Relaxed structures: Pnma Ni2Ge(101) on P42/mnm SnO2(110)

2 cells of Ni2Ge(101) on 3 of SnO2(110), with [010] along [1-11]; the film is strained by +1.1% and −3.7% in the plane and +1.8% along its normal. The learned potential PET-MAD placed the film on the substrate, for up to three pairs of terminations. DFT then relaxed up to 6 Å on each side of the interface, with the rest of the substrate held and the rest of the film rigid, and the same atoms of each slab alone.

The interface (24 Ge, 48 Ni, 72 O and 36 Sn atoms), relaxed in r2SCAN+rVV10:
180
Lattice="3.2048 6.7203 0 -6.4097 6.7203 0 0 0 46.08" pbc="T T F"
O -0.001 0 6.812
O -3.206 6.721 6.812
O -0.001 6.721 6.812
O -1.602 2.111 7.985
O -1.603 4.6 7.983
O 1.602 4.6 7.983
Sn -4.808 6.716 7.978
Sn -1.603 6.716 7.978
Sn 1.602 6.716 7.978
O -4.807 8.831 7.985
O -1.602 8.831 7.985
O -1.603 11.32 7.983
Sn -0.001 3.356 8.248
Sn -3.206 10.076 8.248
Sn -0.001 10.076 8.248
O -3.203 6.716 9.425
O 0.001 6.716 9.425
O -3.203 13.437 9.425
O 0 3.359 10.241
O -3.205 10.08 10.241
O 0 10.08 10.241
O -4.807 5.403 11.52
O -1.603 5.403 11.52
O 1.602 5.403 11.52
Sn -3.205 6.718 11.472
Sn 0 6.718 11.472
O -4.807 8.033 11.518
O -1.602 8.033 11.518
O 1.603 8.033 11.518
Sn -3.205 13.438 11.472
Sn -1.603 3.358 11.561
Sn 1.602 3.358 11.561
Sn -1.603 10.078 11.561
O -3.205 3.36 12.817
O 0 3.36 12.817
O -3.205 10.08 12.817
O 0 0 13.565
O -3.205 6.72 13.565
O 0 6.72 13.565
O -1.602 2.054 14.872
Sn -3.205 3.36 14.872
Sn 0 3.36 14.872
O -1.602 4.666 14.872
O 1.602 4.666 14.872
Sn -4.807 6.72 14.872
Sn -1.602 6.72 14.872
Sn 1.602 6.72 14.872
O -4.807 8.774 14.872
O -1.602 8.774 14.872
Sn -3.205 10.08 14.872
O -1.602 11.386 14.872
O 0 0 16.178
O -3.205 6.72 16.178
O 0 6.72 16.178
O -3.205 3.36 16.926
O 0 3.36 16.926
O -3.205 10.08 16.926
Sn 0 0 18.232
Sn -1.602 3.36 18.232
Sn 1.602 3.36 18.232
O -4.807 5.414 18.232
O -1.602 5.414 18.232
O 1.602 5.414 18.232
Sn -3.205 6.72 18.232
Sn 0 6.72 18.232
O -4.807 8.026 18.232
O -1.602 8.026 18.232
O 1.602 8.026 18.232
Sn -1.602 10.08 18.232
O -3.205 3.36 19.538
O 0 3.36 19.538
O -3.205 10.08 19.538
O 0 0 20.286
O -3.205 6.72 20.286
O 0 6.72 20.286
Sn 0.009 3.363 21.545
O -1.602 2.059 21.605
O -1.604 4.662 21.609
O 1.609 4.669 21.573
Sn -4.782 6.725 21.625
Sn 1.603 6.721 21.56
O -4.802 8.777 21.575
O -1.608 8.771 21.588
Sn -3.203 10.081 21.576
Sn -0.01 10.081 21.567
O -1.606 11.39 21.578
Sn -1.631 6.719 21.653
O 0.031 6.723 22.902
O 3.2 6.71 22.901
O -3.232 6.733 22.99
O 0.05 3.339 23.562
O -3.207 10.125 23.624
O -0.047 10.073 23.607
Sn -1.578 3.385 24.763
O -1.63 5.419 24.837
Sn -6.403 6.714 24.93
Sn 0.002 6.709 24.937
O -1.57 8.053 24.929
Sn -4.799 10.075 24.915
Sn -1.632 10.072 24.942
O 1.637 5.417 25.003
O -4.846 8.019 24.998
O 1.626 8.036 25.014
O -4.831 5.396 25.148
Sn -3.192 6.752 25.279
O -0.038 3.477 26.111
O -3.114 3.356 26.159
O -3.238 9.941 26.247
Ge -0.789 6.343 27.59
Ge -2.568 2.926 27.846
Ni 0.014 4.003 27.927
Ni 1.562 7.384 27.957
Ni -3.852 9.576 28.029
Ni -5.582 6.237 28.076
Ni -2.975 7.1 28.074
Ge 0.483 1.73 28.23
Ge 2.068 5.108 28.382
Ni -1.426 10.564 28.424
Ni -2.092 4.878 28.915
Ni -0.613 8.151 28.993
Ni 0.243 5.876 29.739
Ni -1.251 2.496 29.755
Ge -4.079 5.681 29.772
Ge -2.532 8.998 29.841
Ni -4.561 7.898 30.044
Ni 1.032 3.55 30.181
Ni -2.919 11.268 30.217
Ni 2.579 6.883 30.26
Ni -2.09 6.803 30.683
Ni -0.394 10.18 30.698
Ge -1.155 4.461 30.986
Ge 0.471 7.825 30.998
Ge 0.332 1.804 31.719
Ge 1.891 5.153 31.756
Ni -5.217 6.21 31.944
Ni -3.659 9.518 31.95
Ni -0.244 6.082 32.442
Ni -1.825 2.719 32.46
Ni -2.823 5.104 32.489
Ni -1.218 8.478 32.464
Ge -3.278 7.343 32.703
Ge -1.697 10.718 32.661
Ni 0.512 3.734 33.004
Ni 2.114 7.094 33.004
Ni -5.146 8.13 33.892
Ni -3.543 11.491 33.892
Ge -1.342 4.522 34.205
Ge 0.261 7.882 34.205
Ni -4.384 5.781 34.414
Ni -1.793 6.761 34.411
Ni -2.782 9.142 34.414
Ni -0.19 10.121 34.411
Ni -0.966 2.32 34.903
Ni 0.637 5.68 34.903
Ge 1.477 3.346 35.151
Ge 3.08 6.706 35.151
Ge -3.476 7.407 35.924
Ge -1.874 10.767 35.924
Ni -2.652 5.091 36.179
Ni -1.05 8.452 36.179
Ni -5.621 8.33 36.617
Ni -4.018 11.69 36.617
Ni -0.063 3.979 36.773
Ni 1.54 7.339 36.773
Ge -2.178 2.868 36.998
Ge -0.576 6.228 36.998
Ni -4.924 6.002 37.174
Ni -3.321 9.362 37.174
Ni -2.491 7.031 38.008
Ni -0.888 10.391 38.008
Ni -1.713 4.674 38.517
Ni -0.11 8.034 38.517
Ni -0.644 2.269 38.594
Ni 0.958 5.629 38.594
Ge 1.315 3.416 38.75
Ge 2.918 6.776 38.75
Ni -4.601 7.867 38.881
Ni -2.999 11.227 38.881
Ge -3.813 5.58 39.291
Ge -2.211 8.94 39.291

The strained slab of Pnma Ni2Ge(101) alone (24 Ge and 48 Ni atoms), relaxed in r2SCAN+rVV10:
72
Lattice="3.2048 6.7203 0 -6.4097 6.7203 0 0 0 25.6" pbc="T T F"
Ge -2.333 3.003 6.978
Ge -0.729 6.364 6.98
Ni 0.073 4.077 7.346
Ni 1.674 7.435 7.346
Ge 0.547 1.807 7.43
Ge 2.152 5.167 7.424
Ni -5.503 6.31 7.607
Ni -3.901 9.67 7.608
Ni -2.799 7.242 7.716
Ni -1.198 10.601 7.716
Ni -2.022 4.897 8.263
Ni -0.419 8.258 8.264
Ni -1.198 2.563 9.078
Ni 0.408 5.923 9.079
Ge -3.965 5.701 9.195
Ge -2.361 9.062 9.196
Ni -4.51 7.956 9.399
Ni -2.912 11.317 9.396
Ni 1.068 3.595 9.613
Ni 2.672 6.957 9.612
Ni -1.897 6.848 10.085
Ni -0.295 10.208 10.085
Ge -1.055 4.522 10.328
Ge 0.548 7.882 10.329
Ge 0.435 1.832 11.09
Ge 2.037 5.193 11.089
Ni -5.117 6.21 11.282
Ni -3.514 9.571 11.283
Ni -1.705 2.762 11.817
Ni -2.709 5.151 11.843
Ni -0.103 6.122 11.817
Ni -1.107 8.511 11.843
Ge -3.177 7.388 12.045
Ge -1.574 10.748 12.046
Ni 0.628 3.773 12.36
Ni 2.23 7.133 12.36
Ni -5.029 8.169 13.248
Ni -3.427 11.53 13.248
Ge -1.226 4.561 13.56
Ge 0.377 7.921 13.56
Ni -3.279 3.44 13.766
Ni -4.268 5.82 13.77
Ni -1.676 6.8 13.766
Ni -2.665 9.181 13.77
Ni -0.849 2.359 14.258
Ni 0.753 5.719 14.258
Ge -0.009 0.025 14.507
Ge 1.593 3.385 14.507
Ge -3.36 7.446 15.28
Ge -1.757 10.806 15.28
Ni -2.536 5.13 15.535
Ni -0.934 8.491 15.535
Ni -5.505 8.368 15.972
Ni -3.902 11.729 15.972
Ni 0.054 4.018 16.128
Ni 1.656 7.378 16.128
Ge -2.062 2.907 16.354
Ge -0.46 6.267 16.354
Ni -4.807 6.04 16.529
Ni -3.205 9.401 16.529
Ni -2.374 7.07 17.364
Ni -0.772 10.43 17.364
Ni -1.596 4.713 17.873
Ni 0.006 8.073 17.873
Ni -0.528 2.308 17.95
Ni 1.074 5.668 17.95
Ge 1.431 3.455 18.106
Ge 3.034 6.815 18.106
Ni -4.485 7.906 18.236
Ni -2.883 11.266 18.236
Ge -3.697 5.619 18.647
Ge -2.094 8.979 18.647

The interface (24 Ge, 48 Ni, 72 O and 36 Sn atoms), relaxed in r2SCAN+rVV10:
180
Lattice="3.2048 6.7203 0 -6.4097 6.7203 0 0 0 46.08" pbc="T T F"
O -0.001 0 6.913
O -3.206 6.721 6.913
O -0.001 6.721 6.913
O -1.602 2.111 8.086
O -1.603 4.6 8.084
O 1.602 4.6 8.084
Sn -4.808 6.716 8.079
Sn -1.603 6.716 8.079
Sn 1.602 6.716 8.079
O -4.807 8.831 8.086
O -1.602 8.831 8.086
O -1.603 11.32 8.084
Sn -0.001 3.356 8.349
Sn -3.206 10.076 8.349
Sn -0.001 10.076 8.349
O -3.203 6.716 9.526
O 0.001 6.716 9.526
O -3.203 13.437 9.526
O 0 3.359 10.342
O -3.205 10.08 10.342
O 0 10.08 10.342
O -4.807 5.403 11.621
O -1.603 5.403 11.621
O 1.602 5.403 11.621
Sn -3.205 6.718 11.573
Sn 0 6.718 11.573
O -4.807 8.033 11.619
O -1.602 8.033 11.619
O 1.603 8.033 11.619
Sn -3.205 13.438 11.573
Sn -1.603 3.358 11.662
Sn 1.602 3.358 11.662
Sn -1.603 10.078 11.662
O -3.205 3.36 12.919
O 0 3.36 12.919
O -3.205 10.08 12.919
O 0 0 13.666
O -3.205 6.72 13.666
O 0 6.72 13.666
O -1.602 2.054 14.973
Sn -3.205 3.36 14.973
Sn 0 3.36 14.973
O -1.602 4.666 14.973
O 1.602 4.666 14.973
Sn -4.807 6.72 14.973
Sn -1.602 6.72 14.973
Sn 1.602 6.72 14.973
O -4.807 8.774 14.973
O -1.602 8.774 14.973
Sn -3.205 10.08 14.973
O -1.602 11.386 14.973
O 0 0 16.279
O -3.205 6.72 16.279
O 0 6.72 16.279
O -3.205 3.36 17.027
O 0 3.36 17.027
O -3.205 10.08 17.027
Sn 0 0 18.333
Sn -1.602 3.36 18.333
Sn 1.602 3.36 18.333
O -4.807 5.414 18.333
O -1.602 5.414 18.333
O 1.602 5.414 18.333
Sn -3.205 6.72 18.333
Sn 0 6.72 18.333
O -4.807 8.026 18.333
O -1.602 8.026 18.333
O 1.602 8.026 18.333
Sn -1.602 10.08 18.333
O -3.205 3.36 19.639
O 0 3.36 19.639
O -3.205 10.08 19.639
O 0 0 20.387
O -3.205 6.72 20.387
O 0 6.72 20.387
Sn -4.817 6.718 21.649
O -1.598 2.048 21.679
Sn -0.003 3.357 21.672
O -1.599 4.662 21.685
O 1.597 4.664 21.697
Sn -1.568 6.718 21.716
O -4.809 8.775 21.695
O -1.607 8.773 21.689
Sn -3.205 10.081 21.674
Sn 0.002 10.074 21.673
O -1.602 11.383 21.685
Sn 1.579 6.718 21.757
O -3.218 6.713 22.947
O -6.388 6.707 23.017
O -0.006 6.725 23.096
O -0.023 3.329 23.721
O -3.21 10.102 23.718
O 0.013 10.06 23.702
Sn -3.2 6.708 24.934
Sn -1.6 3.345 25.04
Sn 1.561 3.366 24.989
Sn -1.589 10.048 24.984
O -4.757 5.386 25.089
O -1.656 5.404 25.084
O 1.614 5.401 25.094
O -4.781 8.011 25.058
O -1.661 8.012 25.087
O 1.651 8.012 25.15
Sn -3.193 13.412 25.065
Sn 0 6.718 25.392
O -3.246 10.006 26.259
O -0.005 9.996 26.261
O -0.01 3.413 26.378
Ge -5.681 6.448 27.86
Ni -1.018 6.567 27.879
Ge -3.637 9.689 28.03
Ni -2.829 3.156 28.066
Ni -0.282 4.167 28.168
Ni 1.277 7.455 28.181
Ni 0.703 1.939 28.427
Ni 2.202 5.109 28.56
Ni -3.547 7.471 28.718
Ge -2.738 5.281 28.782
Ge -1.272 8.584 28.856
Ni -1.862 11.036 28.866
Ge -1.235 2.532 29.649
Ge 0.348 5.923 29.686
Ni 2.848 6.996 30.086
Ni 1.176 3.608 30.207
Ni -1.738 6.835 30.477
Ni -0.113 10.171 30.49
Ni -4.277 5.887 30.561
Ni -2.726 9.243 30.571
Ge -4.785 8.109 30.719
Ge -3.186 11.499 30.774
Ni -0.988 4.472 31.006
Ni 0.639 7.821 31.053
Ni -0.289 2.168 31.868
Ni 1.318 5.536 31.889
Ge -2.825 5.256 32.222
Ge -1.221 8.622 32.221
Ni -5.918 6.543 32.502
Ni -3.295 7.51 32.455
Ni -4.317 9.899 32.518
Ni -1.682 10.869 32.463
Ni -2.476 3.058 32.932
Ni -0.884 6.414 32.925
Ge -0.026 4.085 33.177
Ge 1.577 7.445 33.177
Ge -4.957 8.142 33.988
Ge -3.354 11.502 33.988
Ni -4.129 5.851 34.263
Ni -2.526 9.211 34.263
Ni -0.732 2.357 34.67
Ni -1.679 4.735 34.717
Ni 0.87 5.717 34.67
Ni -0.077 8.095 34.717
Ge -2.106 6.981 34.985
Ge -0.503 10.341 34.985
Ni -6.368 6.73 35.229
Ni -4.766 10.09 35.229
Ni -3.977 7.783 36.063
Ni -2.374 11.143 36.063
Ge -0.203 4.163 36.484
Ge 1.4 7.523 36.484
Ni -2.249 3.042 36.714
Ni -3.153 5.431 36.691
Ni -0.647 6.402 36.714
Ni -1.55 8.791 36.691
Ni 0.234 1.929 36.953
Ni 1.836 5.29 36.953
Ge -5.326 6.343 37.369
Ge -3.723 9.703 37.369
Ni -1.448 4.703 38.519
Ge -2.083 6.984 38.528
Ni 0.155 8.063 38.519
Ge -0.481 10.345 38.528
Ni 0.898 3.676 38.715
Ni 2.501 7.036 38.715
Ni -4.591 8.069 38.792
Ni -2.989 11.429 38.792
Ni -3.907 5.764 39.115
Ni -2.304 9.124 39.115
Ge -0.993 2.489 39.191
Ge 0.61 5.849 39.191

The strained slab of Pnma Ni2Ge(101) alone (24 Ge and 48 Ni atoms), relaxed in r2SCAN+rVV10:
72
Lattice="3.2048 6.7203 0 -6.4097 6.7203 0 0 0 25.6" pbc="T T F"
Ge -5.724 6.467 7.221
Ge -3.899 9.725 7.232
Ni -2.737 3.088 7.276
Ni -1.036 6.556 7.252
Ni 1.317 7.535 7.542
Ni 0.547 1.926 7.706
Ni -0.471 4.22 7.669
Ni 2.098 5.158 7.689
Ge -2.823 5.252 7.833
Ge -1.387 8.666 7.792
Ni -3.602 7.5 7.892
Ni -1.934 10.992 7.893
Ge -1.311 2.547 9.016
Ge 0.341 5.966 8.997
Ni 1.199 3.609 9.42
Ni 2.806 6.953 9.423
Ni -4.33 5.859 9.662
Ni -1.81 6.838 9.686
Ni -2.76 9.22 9.651
Ni -0.227 10.181 9.703
Ge -4.797 8.094 9.949
Ge -3.179 11.455 9.952
Ni -0.989 4.484 10.327
Ni 0.603 7.834 10.358
Ni -0.259 2.163 11.148
Ni 1.348 5.52 11.148
Ge -2.878 5.272 11.392
Ge -1.295 8.639 11.388
Ni -5.887 6.529 11.747
Ni -3.324 7.509 11.673
Ni -4.286 9.888 11.743
Ni -1.713 10.878 11.683
Ni -2.512 3.07 12.16
Ni -0.904 6.433 12.157
Ge -0.018 4.084 12.421
Ge 1.584 7.444 12.421
Ge -4.949 8.141 13.233
Ge -3.347 11.501 13.233
Ni -4.121 5.85 13.507
Ni -2.519 9.21 13.507
Ni -0.725 2.356 13.914
Ni 0.878 5.716 13.914
Ni -1.672 4.734 13.961
Ni -0.069 8.094 13.961
Ge -2.098 6.98 14.229
Ge -0.496 10.341 14.229
Ni -6.361 6.729 14.473
Ni -4.758 10.089 14.473
Ni -3.969 7.782 15.307
Ni -2.367 11.142 15.307
Ge -0.195 4.162 15.729
Ge 1.407 7.522 15.729
Ni -3.145 5.43 15.935
Ni -1.543 8.79 15.935
Ni -2.242 3.041 15.958
Ni -0.639 6.401 15.958
Ni 0.241 1.929 16.198
Ni 1.844 5.289 16.198
Ge -5.318 6.342 16.613
Ge -3.716 9.702 16.613
Ni -1.44 4.702 17.763
Ge -2.076 6.984 17.772
Ni 0.162 8.062 17.763
Ge -0.473 10.344 17.772
Ni 0.906 3.675 17.96
Ni 2.508 7.035 17.96
Ni -4.584 8.068 18.037
Ni -2.981 11.428 18.037
Ge -0.985 2.489 18.436
Ni -3.899 5.763 18.36
Ge 0.617 5.849 18.436
Ni -2.297 9.123 18.36
